Relaxed surfaces of WP4Si2 (R3m)

Miller indices refer to the conventional cell with roughly a = 3.5 Å, c = 38.9 Å. A slab's termination, or an adsorbate's site, needn't be the most stable one. Unless it was free, the lattice is the bulk crystal's, which may come from another functional.

A (0001) slab (4 P, 2 Si and 1 W atoms), relaxed in r2SCAN:
7
Lattice="3.4691 0 0 -1.7345 3.0043 0 0 0 24.0219" pbc="T T F"
P 0 0 7.37
Si 0 2.003 8.37
P 0 2.003 10.6
W 1.735 1.001 12.011
P 0 2.003 13.422
Si 0 2.003 15.652
P 0 0 16.652
